Relaxed structures from a DFT study of an O vacancy holding one H in amorphous Ga-Zn oxide (Ga:Zn = 1:1)

They can include metastable forms and reference structures, such as a clean host or a free molecule. Learned potentials proposed many of the starting structures, and made any amorphous part.

A periodic cell (Ga36HO89Zn36, charge +1), relaxed in r2SCAN:
162
Lattice="12.6413 0 0 0 12.6413 0 0 0 12.6413" pbc="T T T"
O 11.398 1.431 0.045
O 7.935 11.903 0.151
Ga 10.479 2.942 0.356
O 5.62 9.706 0.402
O 3.874 2.611 0.615
O 11.464 4.505 0.644
Zn 8.912 7.761 0.557
Ga 4.263 10.954 0.768
O 8.908 5.641 0.983
Ga 11.543 9.315 1.106
O 6.365 4.458 1.185
Zn 12.151 0.273 1.343
Zn 7.254 0.675 1.307
O 2.391 7.667 1.308
O 1.286 12.295 1.28
Zn 2.634 1.163 1.419
O 11.004 11.165 1.355
O 10.906 7.592 1.543
O 9.15 2.841 1.639
Zn 6.296 8.091 1.648
Zn 7.218 10.694 1.562
Ga 5.34 3.002 1.665
O 5.561 11.903 1.83
Ga 10.893 5.814 1.942
O 8.045 8.957 1.907
Ga 8.048 4.376 2.091
O 0.379 9.434 2.393
O 3.308 10.41 2.407
O 6.685 2.035 2.54
Ga 1.536 10.943 2.485
O 1.392 2.397 2.598
O 0.049 5.714 2.684
Zn 0.898 7.47 2.755
Zn 3.522 8.414 2.788
O 8.306 12.029 2.809
Ga 10.109 11.721 2.946
O 11.222 0.602 3.096
Ga 0.663 4.046 3.103
O 3.491 0.703 3.222
Zn 10.098 2.205 3.162
O 5.307 7.831 3.201
O 9.852 4.984 3.257
O 4.465 3.389 3.374
Ga 4.672 11.942 3.498
Zn 8.962 8.947 3.614
O 7.21 4.79 3.712
Ga 2.866 2.419 3.851
O 10.409 10.226 3.897
O 11.799 3.228 4.006
O 2.418 7.375 4.147
H 5.068 10.583 4.22
O 0.967 11.433 4.245
Ga 7.032 1.734 4.277
O 2.091 4.216 4.298
Zn 12.219 10.023 4.335
Zn 12.549 1.405 4.451
Ga 5.64 4.262 4.544
Zn 7.498 11.402 4.521
O 8.848 1.773 4.556
O 9.575 7.433 4.564
Zn 8.38 5.938 4.689
O 7.383 9.547 4.662
O 6.119 0.168 4.753
Ga 10.737 4.523 4.798
Ga 2.967 5.724 4.832
Ga 6.091 8.295 4.816
O 12.528 8.316 5.083
O 1.878 1.541 5.338
O 4.692 5.56 5.408
O 6.326 2.855 5.563
Ga 1.877 12.291 5.604
O 11.632 5.823 5.707
O 7.079 6.97 5.804
Ga 10.909 7.645 5.757
O 8.954 11.746 5.768
O 3.588 11.762 5.829
Ga 9.609 0.81 5.93
Zn 1.446 7.774 5.925
O 11.406 1.041 5.984
O 9.288 4.377 6.037
O 4.82 8.438 6.169
Zn 5.098 0.389 6.313
O 2.101 6.02 6.5
Zn 4.469 10.214 6.451
O 10.797 9.416 6.787
Zn 7.772 3.125 6.892
Zn 5.409 6.679 7.037
Ga 9.256 10.459 7.017
Zn 2.546 2.056 7.207
Zn 0.261 5.697 7.151
O 0.972 12.315 7.23
O 9.894 6.948 7.347
Ga 8.134 7.488 7.295
O 8.766 1.537 7.384
O 3.617 3.615 7.43
Ga 10.167 5.127 7.525
O 7.967 9.264 7.639
Zn 12.222 1.203 7.66
O 4.329 1.082 7.866
Ga 2.996 5.195 7.94
O 0.347 7.554 7.938
O 5.46 11.075 7.913
O 11.788 4.317 7.97
Ga 11.85 8.988 8.246
O 1.074 2.134 8.427
O 6.619 3.563 8.396
O 7.014 6.568 8.427
O 4.179 6.415 8.54
O 9.397 11.487 8.536
Zn 4.893 2.854 8.726
Zn 6.467 9.687 8.822
Ga 9.248 0.635 8.917
Ga 1.305 11.676 8.874
O 9.213 4.519 8.963
Ga 4.601 12.27 9.017
Ga 0.489 3.665 9.148
O 1.592 5.134 9.136
O 0.41 10.119 9.065
O 10.951 1.425 9.234
Ga 7.409 4.977 9.196
O 2.981 11.657 9.614
Zn 1.006 6.992 9.738
O 10.783 8.868 9.739
Zn 10.432 3.263 9.807
O 5.342 8.542 10.096
Zn 9.403 10.223 10.056
Ga 4.141 7.162 10.216
O 8.193 1.026 10.315
O 4.138 2.642 10.509
O 7.478 10.123 10.544
O 5.45 0.042 10.552
O 12.21 3.562 10.71
O 0.745 12.289 10.675
O 2.453 7.613 10.844
Zn 12.193 10.481 10.829
Zn 11.632 0.672 10.934
O 7.257 4.711 11.032
O 10.642 11.609 10.957
Zn 7.225 12.123 11.014
O 12.317 6.546 11.11
Zn 7.61 2.598 11.267
O 9.46 6.836 11.269
Ga 10.989 7.861 11.296
Ga 2.4 11.87 11.433
O 9.457 3.452 11.545
Ga 6.393 8.94 11.543
O 4.316 5.807 11.561
Ga 4.779 1.405 11.742
Zn 3.301 3.852 11.697
Ga 8.915 5.239 11.794
Ga 0.013 4.91 11.904
O 12.586 9.132 12.157
Zn 6.051 5.622 12.347
O 2.903 10.332 12.253
O 1.758 4.734 12.385
Zn 1.828 8.784 12.371
O 10.028 9.208 12.373
O 3.605 0.118 12.529
O 6.381 1.863 12.545
O 6.859 7.421 12.527
Zn 2.728 6.358 12.637
Zn 9.675 11.214 12.56

A periodic cell (Ga36HO89Zn36, charge +1), relaxed in HSE06:
162
Lattice="12.6413 0 0 0 12.6413 0 0 0 12.6413" pbc="T T T"
O 11.402 1.437 0.046
O 7.955 11.905 0.153
Ga 10.474 2.939 0.359
O 5.631 9.705 0.404
O 3.885 2.606 0.618
O 11.463 4.495 0.635
Zn 8.929 7.758 0.562
Ga 4.259 10.939 0.758
O 8.916 5.639 0.98
Ga 11.558 9.314 1.104
O 6.371 4.445 1.173
Zn 7.247 0.671 1.306
O 2.4 7.655 1.266
O 1.282 12.29 1.304
Zn 12.152 0.28 1.353
Zn 2.631 1.158 1.418
O 11.015 11.161 1.373
O 10.945 7.576 1.522
Zn 7.236 10.691 1.55
O 9.161 2.859 1.656
Ga 5.341 3.003 1.67
Zn 6.315 8.099 1.653
O 5.562 11.902 1.805
Ga 10.907 5.805 1.932
O 8.062 8.952 1.907
Ga 8.048 4.385 2.08
O 0.382 9.421 2.402
O 3.295 10.377 2.359
O 6.67 2.024 2.548
Ga 1.541 10.932 2.49
O 1.403 2.402 2.597
O 0.064 5.69 2.663
Zn 0.925 7.437 2.664
Zn 3.522 8.398 2.758
O 8.309 12.02 2.809
Ga 10.112 11.729 2.946
O 11.214 0.612 3.097
Ga 0.67 4.035 3.11
O 3.505 0.717 3.222
Zn 10.092 2.217 3.188
O 5.301 7.824 3.188
O 9.873 5.01 3.263
O 4.466 3.397 3.372
Ga 4.711 11.993 3.465
Zn 8.945 8.971 3.64
O 7.214 4.823 3.685
Ga 2.867 2.417 3.852
O 10.401 10.249 3.915
O 11.803 3.24 4.016
O 2.41 7.336 4.1
H 4.958 10.641 4.233
O 0.981 11.422 4.246
Ga 7.019 1.741 4.285
O 2.094 4.2 4.305
Zn 12.217 10.023 4.32
Zn 12.538 1.414 4.469
Ga 5.653 4.28 4.519
Zn 7.509 11.419 4.532
O 8.832 1.748 4.558
O 9.57 7.465 4.593
O 7.317 9.567 4.613
Zn 8.396 5.943 4.689
O 6.108 0.176 4.76
Ga 10.764 4.559 4.799
Ga 2.968 5.706 4.824
Ga 6.067 8.288 4.807
O 12.526 8.384 5.186
O 1.886 1.518 5.337
O 4.691 5.556 5.39
O 6.353 2.898 5.543
Ga 1.854 12.274 5.626
O 11.656 5.861 5.69
O 7.075 6.983 5.789
Ga 10.907 7.664 5.781
O 8.94 11.745 5.801
Ga 9.598 0.806 5.937
Zn 1.476 7.767 5.852
O 11.387 1.046 5.987
O 9.309 4.393 6.023
O 3.522 11.704 5.97
O 4.788 8.413 6.15
Zn 5.076 0.272 6.337
O 2.103 6.036 6.484
Zn 4.423 10.16 6.537
O 10.766 9.415 6.836
Zn 7.766 3.12 6.9
Zn 5.407 6.666 7.024
Ga 9.245 10.463 7.049
Zn 2.552 2.058 7.21
Zn 0.251 5.737 7.164
O 0.924 12.313 7.238
O 9.882 6.939 7.346
Ga 8.127 7.489 7.281
O 8.765 1.536 7.388
O 3.606 3.626 7.439
Ga 10.16 5.126 7.527
O 7.946 9.26 7.623
Zn 12.206 1.202 7.665
O 4.345 1.083 7.866
O 11.782 4.327 7.948
Ga 2.985 5.207 7.928
O 5.465 11.085 7.925
O 0.322 7.542 7.988
Ga 11.852 8.984 8.26
O 1.063 2.149 8.407
O 6.621 3.569 8.403
O 7.015 6.555 8.403
O 4.173 6.415 8.531
O 9.359 11.489 8.562
Zn 4.891 2.856 8.718
Zn 6.484 9.702 8.841
Ga 9.236 0.638 8.923
Ga 1.3 11.671 8.867
O 9.21 4.514 8.959
Ga 4.6 12.285 9.024
Ga 0.476 3.675 9.123
O 1.578 5.137 9.111
O 0.418 10.115 9.064
O 10.936 1.421 9.241
Ga 7.413 4.98 9.193
O 2.977 11.665 9.591
Zn 10.426 3.263 9.813
Zn 1.005 6.985 9.755
O 10.8 8.875 9.764
O 5.355 8.532 10.1
Zn 9.413 10.219 10.075
Ga 4.154 7.155 10.204
O 8.174 1.034 10.306
O 4.153 2.629 10.511
O 5.439 0.02 10.569
O 7.483 10.118 10.561
O 12.206 3.577 10.687
O 0.756 12.287 10.666
O 2.472 7.603 10.838
Zn 12.197 10.476 10.822
Zn 11.641 0.667 10.935
O 7.272 4.722 11.025
O 10.648 11.608 10.966
Zn 7.225 12.129 11.024
O 12.333 6.551 11.148
Zn 7.605 2.604 11.266
O 9.479 6.831 11.279
Ga 11.003 7.858 11.311
Ga 2.416 11.874 11.406
O 4.331 5.8 11.543
Ga 6.395 8.933 11.548
O 9.454 3.454 11.553
Ga 4.781 1.397 11.747
Zn 3.315 3.835 11.702
Ga 8.922 5.241 11.795
Ga 0.013 4.897 11.901
O 12.604 9.146 12.164
O 2.929 10.338 12.211
Zn 6.06 5.624 12.339
Zn 1.849 8.797 12.346
O 1.758 4.717 12.363
O 10.049 9.206 12.386
O 3.59 0.123 12.523
O 6.383 1.853 12.542
O 6.866 7.421 12.528
Zn 2.723 6.345 12.587
Zn 9.698 11.216 12.574
